Relaxed structures: Immm LiC(011) on Pm-3m BaSnO3(100)

5 cells of LiC(011) on 4 of BaSnO3(100), with [11-1] along [010]; the film is strained by +3.0% and +2.7% in the plane and −0.5% along its normal. The learned potential PET-MAD placed the film on the substrate, for up to three pairs of terminations. DFT then relaxed up to 6 Å on each side of the interface, with the rest of the substrate held and the rest of the film rigid, and the same atoms of each slab alone.

The interface (20 Ba, 60 C, 60 Li, 60 O and 20 Sn atoms), relaxed in r2SCAN+rVV10:
220
Lattice="4.1233 0 0 0 16.4931 0 0 0 53.76" pbc="T T F"
O 2.059 2.06 6.974
O 2.059 6.183 6.974
O 2.059 10.307 6.974
O 2.059 14.43 6.974
Ba 0.001 -0.001 7.098
Ba 0.001 4.122 7.098
Ba 0.001 8.245 7.098
Ba 0.001 12.369 7.098
O 0 2.06 9.034
Sn 2.061 2.059 9.013
O 2.062 4.122 9.034
O 0 6.183 9.034
Sn 2.061 6.183 9.013
O 2.062 8.245 9.034
O 0 10.306 9.034
Sn 2.061 10.306 9.013
O 2.062 12.368 9.034
O 0 14.43 9.034
Sn 2.061 14.429 9.013
O 2.062 16.491 9.034
O 2.061 2.062 11.083
Ba 4.121 4.12 11.112
O 2.061 6.185 11.083
Ba 4.121 8.244 11.112
O 2.061 10.309 11.083
Ba 4.121 12.367 11.112
O 2.061 14.432 11.083
Ba 4.121 16.49 11.112
O 2.062 0 13.147
O 0 2.062 13.147
Sn 2.062 2.062 13.147
O 2.062 4.123 13.147
O 0 6.185 13.147
Sn 2.062 6.185 13.147
O 2.062 8.246 13.147
O 0 10.308 13.147
Sn 2.062 10.308 13.147
O 2.062 12.37 13.147
O 0 14.431 13.147
Sn 2.062 14.431 13.147
Ba 0 0 15.208
O 2.062 2.062 15.208
Ba 0 4.123 15.208
O 2.062 6.185 15.208
Ba 0 8.246 15.208
O 2.062 10.308 15.208
Ba 0 12.37 15.208
O 2.062 14.431 15.208
O 2.062 0 17.27
O 0 2.062 17.27
Sn 2.062 2.062 17.27
O 2.062 4.123 17.27
O 0 6.185 17.27
Sn 2.062 6.185 17.27
O 2.062 8.246 17.27
O 0 10.308 17.27
Sn 2.062 10.308 17.27
O 2.062 12.37 17.27
O 0 14.431 17.27
Sn 2.062 14.431 17.27
Ba 0 0 19.332
O 2.062 2.062 19.332
Ba 0 4.123 19.332
O 2.062 6.185 19.332
Ba 0 8.246 19.332
O 2.062 10.308 19.332
Ba 0 12.37 19.332
O 2.062 14.431 19.332
O 2.067 0.003 21.386
Sn 2.071 2.048 21.403
O 0.009 2.057 21.416
O 2.072 4.114 21.398
O 0.014 6.173 21.373
Sn 2.074 6.194 21.388
O 2.064 8.246 21.356
Sn 2.043 10.301 21.384
O 4.103 10.304 21.365
O 2.048 12.377 21.39
Sn 2.057 14.443 21.395
O 4.119 14.442 21.397
Ba 0.021 4.164 23.369
O 2.11 6.227 23.439
Ba 0 8.242 23.438
O 1.989 10.277 23.432
Ba 4.085 12.345 23.379
O 2.081 2.01 23.494
O 2.058 14.492 23.462
Ba 0.01 16.461 23.525
O 2.086 4.16 25.387
O 1.994 12.321 25.418
O 4.118 14.226 25.429
Sn 2.103 2.101 25.542
O 0.09 6.05 25.455
Sn 2.137 6.221 25.545
O 2.171 8.262 25.466
Sn 1.947 10.303 25.518
O 4.006 10.352 25.495
Sn 2.045 14.39 25.524
O 2.176 0.026 25.608
O 0.041 2.268 25.71
Li 0.235 4.241 26.311
Li 4.101 12.402 26.425
Li 3.676 8.604 26.885
Li 2.385 16.145 27.508
Li 4.076 1.913 27.638
C 2.522 6.445 27.724
C 1.497 10.102 27.718
C 2.215 13.96 27.697
C 1.995 2.757 27.8
C 0.535 16.446 28.32
C 1.397 3.36 28.719
C 3.073 6.82 28.779
C 0.798 10.06 28.753
C 2.351 13.341 28.769
C 3.709 0.294 29.046
Li 3.405 4.593 29.225
Li 0.222 14.448 29.184
Li 0.995 7.776 29.267
Li 2.785 11.189 29.278
Li 1.87 1.163 29.5
Li 0.425 10.161 30.945
Li 1.167 3.595 30.956
Li 2.91 6.939 30.971
Li 2.071 13.445 30.961
Li 3.672 0.273 31.143
C 3.345 4.576 31.41
C 0.938 7.858 31.471
C 2.583 11.148 31.47
C 0.1 14.446 31.461
C 1.833 1.255 31.555
C 0.975 1.632 32.37
C 2.624 4.931 32.37
C 0.15 8.229 32.37
C 1.8 11.528 32.37
C 3.449 14.826 32.37
Li 3.128 2.675 32.799
Li 0.654 5.973 32.799
Li 2.303 9.272 32.799
Li 3.952 12.571 32.799
Li 1.478 15.869 32.799
Li 0.727 1.802 34.529
Li 2.377 5.101 34.529
Li 4.026 8.399 34.529
Li 1.552 11.698 34.529
Li 3.201 14.997 34.529
C 2.885 2.836 34.96
C 0.411 6.134 34.96
C 2.06 9.433 34.96
C 3.709 12.732 34.96
C 1.235 16.03 34.96
C 2.135 3.114 35.923
C 3.785 6.412 35.923
C 1.311 9.711 35.923
C 2.96 13.009 35.923
C 0.486 16.308 35.923
Li 2.639 0.858 36.352
Li 0.165 4.156 36.352
Li 1.814 7.455 36.352
Li 3.463 10.754 36.352
Li 0.989 14.052 36.352
Li 1.888 3.284 38.081
Li 3.537 6.582 38.081
Li 1.063 9.881 38.081
Li 2.712 13.18 38.081
Li 0.238 16.478 38.081
C 2.396 1.019 38.513
C 4.045 4.317 38.513
C 1.571 7.616 38.513
C 3.22 10.915 38.513
C 0.746 14.213 38.513
C 1.646 1.296 39.475
C 3.296 4.595 39.475
C 0.822 7.894 39.475
C 2.471 11.192 39.475
C 4.12 14.491 39.475
Li 3.799 2.339 39.904
Li 1.325 5.638 39.904
Li 2.974 8.937 39.904
Li 0.5 12.235 39.904
Li 2.149 15.534 39.904
Li 1.398 1.467 41.633
Li 3.048 4.765 41.633
Li 0.574 8.064 41.633
Li 2.223 11.363 41.633
Li 3.872 14.661 41.633
C 3.556 2.5 42.065
C 1.082 5.799 42.065
C 2.731 9.097 42.065
C 0.257 12.396 42.065
C 1.906 15.695 42.065
C 2.765 2.869 42.958
C 0.291 6.168 42.958
C 1.941 9.466 42.958
C 3.59 12.765 42.958
C 1.116 16.064 42.958
Li 3.298 0.544 43.417
Li 0.824 3.842 43.417
Li 2.474 7.141 43.417
Li 4.123 10.439 43.417
Li 1.649 13.738 43.417
Li 2.547 2.968 45.148
Li 0.073 6.267 45.148
Li 1.723 9.565 45.148
Li 3.372 12.864 45.148
Li 0.898 16.162 45.148
C 3.1 0.63 45.614
C 0.626 3.928 45.614
C 2.275 7.227 45.614
C 3.925 10.526 45.614
C 1.451 13.824 45.614
C 2.25 1.054 46.425
C 3.9 4.352 46.425
C 1.426 7.651 46.425
C 3.075 10.95 46.425
C 0.601 14.248 46.425
Li 0.368 1.99 46.778
Li 2.017 5.288 46.778
Li 3.667 8.587 46.778
Li 1.193 11.885 46.778
Li 2.842 15.184 46.778

The strained slab of Immm LiC(011) alone (60 C and 60 Li atoms), relaxed in r2SCAN+rVV10:
120
Lattice="4.1233 0 0 0 16.4931 0 0 0 33.6" pbc="T T F"
Li 0.012 2.127 7.233
Li 1.661 5.426 7.233
Li 3.31 8.725 7.233
Li 0.837 12.024 7.232
Li 2.486 15.322 7.232
C 2.266 3.062 7.598
C 3.915 6.36 7.598
C 1.441 9.659 7.598
C 3.09 12.958 7.597
C 0.617 16.256 7.598
C 3.879 0.194 8.397
C 1.405 3.492 8.397
C 3.054 6.791 8.397
C 0.58 10.09 8.397
C 2.229 13.388 8.397
Li 1.97 1.148 8.881
Li 3.62 4.447 8.881
Li 1.145 7.746 8.881
Li 2.795 11.045 8.881
Li 0.321 14.343 8.881
Li 3.68 0.287 10.591
Li 1.206 3.586 10.591
Li 2.855 6.884 10.591
Li 0.381 10.183 10.591
Li 2.031 13.482 10.591
C 1.738 1.26 11.051
C 3.387 4.558 11.051
C 0.913 7.857 11.051
C 2.563 11.156 11.051
C 0.089 14.454 11.051
C 0.957 1.632 11.954
C 2.607 4.931 11.954
C 0.133 8.229 11.954
C 1.782 11.528 11.954
C 3.431 14.826 11.954
Li 3.11 2.675 12.383
Li 0.636 5.973 12.383
Li 2.285 9.272 12.383
Li 3.934 12.571 12.383
Li 1.46 15.869 12.383
Li 0.71 1.802 14.113
Li 2.359 5.101 14.113
Li 4.008 8.399 14.113
Li 1.534 11.698 14.113
Li 3.183 14.997 14.113
C 2.867 2.836 14.544
C 0.393 6.134 14.544
C 2.042 9.433 14.544
C 3.692 12.732 14.544
C 1.218 16.03 14.544
C 2.117 3.114 15.507
C 3.767 6.412 15.507
C 1.293 9.711 15.507
C 2.942 13.009 15.507
C 0.468 16.308 15.507
Li 2.621 0.858 15.936
Li 0.147 4.156 15.936
Li 1.796 7.455 15.936
Li 3.445 10.754 15.936
Li 0.971 14.052 15.936
Li 1.87 3.284 17.665
Li 3.519 6.582 17.665
Li 1.045 9.881 17.665
Li 2.694 13.18 17.665
Li 0.22 16.478 17.665
C 2.378 1.019 18.097
C 4.027 4.317 18.097
C 1.553 7.616 18.097
C 3.202 10.915 18.097
C 0.728 14.213 18.097
C 1.628 1.296 19.059
C 3.278 4.595 19.059
C 0.804 7.894 19.059
C 2.453 11.192 19.059
C 4.102 14.491 19.059
Li 3.781 2.339 19.488
Li 1.307 5.638 19.488
Li 2.956 8.937 19.488
Li 0.482 12.235 19.488
Li 2.131 15.534 19.488
Li 1.381 1.467 21.217
Li 3.03 4.765 21.217
Li 0.556 8.064 21.217
Li 2.205 11.363 21.217
Li 3.854 14.661 21.217
C 3.538 2.5 21.649
C 1.064 5.799 21.649
C 2.713 9.097 21.649
C 0.239 12.396 21.649
C 1.889 15.695 21.649
C 2.747 2.869 22.542
C 0.273 6.168 22.542
C 1.923 9.466 22.542
C 3.572 12.765 22.542
C 1.098 16.064 22.542
Li 3.28 0.544 23.001
Li 0.806 3.842 23.001
Li 2.456 7.141 23.001
Li 4.105 10.439 23.001
Li 1.631 13.738 23.001
Li 2.529 2.968 24.732
Li 0.055 6.267 24.732
Li 1.705 9.565 24.732
Li 3.354 12.864 24.732
Li 0.88 16.162 24.732
C 3.082 0.63 25.198
C 0.608 3.928 25.198
C 2.257 7.227 25.198
C 3.907 10.526 25.198
C 1.433 13.824 25.198
C 2.232 1.054 26.009
C 3.882 4.352 26.009
C 1.408 7.651 26.009
C 3.057 10.95 26.009
C 0.583 14.248 26.009
Li 0.35 1.99 26.362
Li 2 5.288 26.362
Li 3.649 8.587 26.362
Li 1.175 11.885 26.362
Li 2.824 15.184 26.362

The interface (20 Ba, 60 C, 60 Li, 60 O and 20 Sn atoms), relaxed in r2SCAN+rVV10:
220
Lattice="4.1233 0 0 0 16.4931 0 0 0 53.76" pbc="T T F"
Sn 2.06 2.06 6.905
O 4.122 2.059 6.886
O 2.064 4.122 6.886
Sn 2.06 6.184 6.905
O 4.122 6.182 6.886
O 2.064 8.245 6.886
Sn 2.06 10.307 6.905
O 4.122 10.305 6.886
O 2.064 12.368 6.886
Sn 2.06 14.43 6.905
O 4.122 14.429 6.886
O 2.064 16.491 6.886
O 2.062 2.061 8.931
Ba 4.122 4.12 8.877
O 2.062 6.184 8.931
Ba 4.122 8.243 8.877
O 2.062 10.307 8.931
Ba 4.122 12.366 8.877
O 2.062 14.43 8.931
Ba 4.122 16.49 8.877
O 0.001 2.061 10.987
Sn 2.062 2.06 10.993
O 2.064 4.122 10.988
O 0.001 6.184 10.987
Sn 2.062 6.183 10.993
O 2.064 8.245 10.988
O 0.001 10.308 10.987
Sn 2.062 10.306 10.993
O 2.064 12.368 10.988
O 0.001 14.431 10.987
Sn 2.062 14.43 10.993
O 2.064 16.491 10.988
Ba 0 0 13.047
O 2.062 2.062 13.047
Ba 0 4.123 13.047
O 2.062 6.185 13.047
Ba 0 8.246 13.047
O 2.062 10.308 13.047
Ba 0 12.37 13.047
O 2.062 14.431 13.047
O 2.062 0 15.109
O 0 2.062 15.109
Sn 2.062 2.062 15.109
O 2.062 4.123 15.109
O 0 6.185 15.109
Sn 2.062 6.185 15.109
O 2.062 8.246 15.109
O 0 10.308 15.109
Sn 2.062 10.308 15.109
O 2.062 12.37 15.109
O 0 14.431 15.109
Sn 2.062 14.431 15.109
Ba 0 0 17.171
O 2.062 2.062 17.171
Ba 0 4.123 17.171
O 2.062 6.185 17.171
Ba 0 8.246 17.171
O 2.062 10.308 17.171
Ba 0 12.37 17.171
O 2.062 14.431 17.171
O 2.062 0 19.232
O 0 2.062 19.232
Sn 2.062 2.062 19.232
O 2.062 4.123 19.232
O 0 6.185 19.232
Sn 2.062 6.185 19.232
O 2.062 8.246 19.232
O 0 10.308 19.232
Sn 2.062 10.308 19.232
O 2.062 12.37 19.232
O 0 14.431 19.232
Sn 2.062 14.431 19.232
Ba 4.115 0.004 21.286
O 2.042 2.059 21.294
Ba 4.122 4.123 21.29
O 2.081 6.192 21.291
Ba 0.009 8.243 21.273
O 2.063 10.297 21.288
Ba 0 12.381 21.258
O 2.063 14.449 21.291
O 4.086 2.059 23.339
O 0.035 6.218 23.334
O 0.003 10.299 23.344
O 2.062 12.376 23.273
O 0 14.449 23.342
Sn 2.026 2.064 23.364
O 2.058 4.127 23.357
Sn 2.093 6.181 23.358
O 2.082 8.264 23.367
Sn 2.066 10.318 23.355
Sn 2.059 14.446 23.366
O 2.027 16.489 23.375
Ba 0.003 12.381 25.19
Ba 0.027 8.284 25.281
Ba 4.022 0.061 25.373
O 1.97 2.066 25.394
Ba 0.004 4.054 25.394
O 2.176 6.219 25.376
O 2.05 10.381 25.418
O 2.112 14.325 25.422
Li 2.349 6.24 27.119
Li 2.239 14.333 27.244
Li 1.625 1.769 27.251
Li 1.893 10.735 27.292
C 1.349 16.2 27.95
C 3.675 2.323 28
C 4.059 11.837 28.044
C 0.658 5.605 28.102
C 2.406 8.4 28.115
Li 0.165 7.684 28.598
C 3.159 12.44 28.678
C 2.841 2.56 28.907
C 1.698 9.033 28.93
C 1.062 15.404 28.873
C 4.045 5.677 29.104
Li 3.201 0.293 29.2
Li 0.778 3.478 29.346
Li 3.905 10.169 29.386
Li 1.207 13.305 29.394
Li 2.124 6.283 29.627
Li 2.413 2.514 31.049
Li 3.12 12.471 31.027
Li 0.73 15.669 31.032
Li 1.519 9.152 31.126
Li 3.954 5.735 31.247
C 2.876 0.211 31.549
C 3.679 10.115 31.535
C 0.453 3.517 31.595
C 2.077 6.748 31.613
C 1.198 13.315 31.572
C 2.103 0.557 32.476
C 3.752 3.856 32.476
C 1.278 7.154 32.476
C 2.927 10.453 32.476
C 0.453 13.751 32.476
Li 0.132 1.6 32.905
Li 1.781 4.898 32.905
Li 3.431 8.197 32.905
Li 0.957 11.496 32.905
Li 2.606 14.794 32.905
Li 1.855 0.727 34.635
Li 3.504 4.026 34.635
Li 1.03 7.324 34.635
Li 2.68 10.623 34.635
Li 0.206 13.922 34.635
C 4.012 1.761 35.066
C 1.538 5.059 35.066
C 3.188 8.358 35.066
C 0.714 11.657 35.066
C 2.363 14.955 35.066
C 3.263 2.039 36.029
C 0.789 5.337 36.029
C 2.438 8.636 36.029
C 4.088 11.934 36.029
C 1.614 15.233 36.029
Li 1.292 3.081 36.458
Li 2.942 6.38 36.458
Li 0.468 9.679 36.458
Li 2.117 12.977 36.458
Li 3.766 16.276 36.458
Li 3.015 2.209 38.187
Li 0.541 5.507 38.187
Li 2.191 8.806 38.187
Li 3.84 12.105 38.187
Li 1.366 15.403 38.187
C 1.049 3.242 38.619
C 2.699 6.541 38.619
C 0.225 9.84 38.619
C 1.874 13.138 38.619
C 3.523 16.437 38.619
C 2.774 0.222 39.581
C 0.3 3.52 39.581
C 1.949 6.819 39.581
C 3.598 10.117 39.581
C 1.124 13.416 39.581
Li 0.803 1.264 40.01
Li 2.452 4.563 40.01
Li 4.102 7.862 40.01
Li 1.628 11.16 40.01
Li 3.277 14.459 40.01
Li 2.526 0.392 41.739
Li 0.052 3.69 41.739
Li 1.701 6.989 41.739
Li 3.351 10.288 41.739
Li 0.877 13.586 41.739
C 0.56 1.425 42.171
C 2.209 4.724 42.171
C 3.859 8.023 42.171
C 1.385 11.321 42.171
C 3.034 14.62 42.171
C 3.893 1.794 43.064
C 1.419 5.093 43.064
C 3.068 8.392 43.064
C 0.594 11.69 43.064
C 2.243 14.989 43.064
Li 1.952 2.767 43.523
Li 3.601 6.066 43.523
Li 1.127 9.364 43.523
Li 2.776 12.663 43.523
Li 0.302 15.962 43.523
Li 3.675 1.893 45.254
Li 1.201 5.192 45.254
Li 2.85 8.49 45.254
Li 0.376 11.789 45.254
Li 2.026 15.088 45.254
C 1.754 2.853 45.72
C 3.403 6.152 45.72
C 0.929 9.451 45.72
C 2.578 12.749 45.72
C 0.104 16.048 45.72
C 0.904 3.277 46.531
C 2.553 6.576 46.531
C 0.079 9.874 46.531
C 1.728 13.173 46.531
C 3.378 16.472 46.531
Li 1.496 0.915 46.884
Li 3.145 4.213 46.884
Li 0.671 7.512 46.884
Li 2.32 10.81 46.884
Li 3.97 14.109 46.884
